Relaxed point defects in MgNi4As2 (P42/mnm)

Each is one defect in a periodic cell, named by the atoms that it adds and removes. Nearby atoms may have rearranged, and its site needn't be the most stable one. Unless it was free, the lattice is the bulk crystal's, which may come from another functional.

One interstitial C atom (As16CMg8Ni32), relaxed in r2SCAN with the lattice free:
57
Lattice="7.2332 0.0438 7.1899 -0.0446 -7.2777 7.19 7.2333 0.0435 -7.1898" pbc="T T T"
Mg 7.324 0.018 -3.614
Ni 7.769 -4.764 -1.758
Ni 6.657 -2.434 -1.758
As 8.826 -1.653 -1.765
Ni 4.819 -0.588 -1.764
Ni 12.144 -0.434 -1.748
Ni 3.096 -1.241 0.008
Ni 10.33 -1.197 -0.046
Mg 7.235 0.04 -0.019
As 9.113 -5.196 0.084
Ni 6.031 -4.174 0.109
Ni 8.395 -3.024 0.109
As 5.313 -2.002 0.084
Mg 3.492 -3.712 1.699
Mg 10.934 -3.485 1.699
As 1.593 -1.697 1.727
Ni 4.91 -0.477 1.71
Ni 12.052 -0.544 1.726
As 5.489 -5.692 1.789
As 8.937 -1.505 1.789
Ni 7.67 -4.819 2.146
Ni 6.756 -2.378 2.145
Ni 11.566 -6.156 3.576
Ni 4.04 -6.111 3.576
As 9.474 -5.368 3.576
As 1.864 -5.289 3.576
Ni 5.485 -4.126 3.576
Ni 13.269 -4.126 3.576
C 7.213 -3.599 3.576
Ni 1.157 -3.071 3.576
Ni 8.941 -3.072 3.576
As 12.562 -1.908 3.576
As 4.951 -1.829 3.576
Ni 10.385 -1.087 3.576
Ni 2.86 -1.041 3.576
Ni 7.67 -4.819 5.006
Ni 6.756 -2.378 5.006
Ni 2.374 -6.653 5.426
Ni 9.515 -6.72 5.442
As 5.489 -5.692 5.363
As 12.833 -5.501 5.425
As 8.937 -1.505 5.363
Mg 3.492 -3.712 5.453
Mg 10.934 -3.485 5.453
Ni 6.031 -4.174 7.043
Ni 8.394 -3.024 7.043
Ni 11.33 -5.957 7.144
As 9.113 -5.196 7.068
As 5.313 -2.002 7.068
Ni 4.096 -6 7.198
Mg 7.235 0.04 7.171
Ni 2.282 -6.764 8.9
Ni 9.607 -6.609 8.916
As 5.6 -5.544 8.917
Ni 7.769 -4.764 8.909
Ni 6.657 -2.433 8.909
Mg 7.102 -7.215 10.766
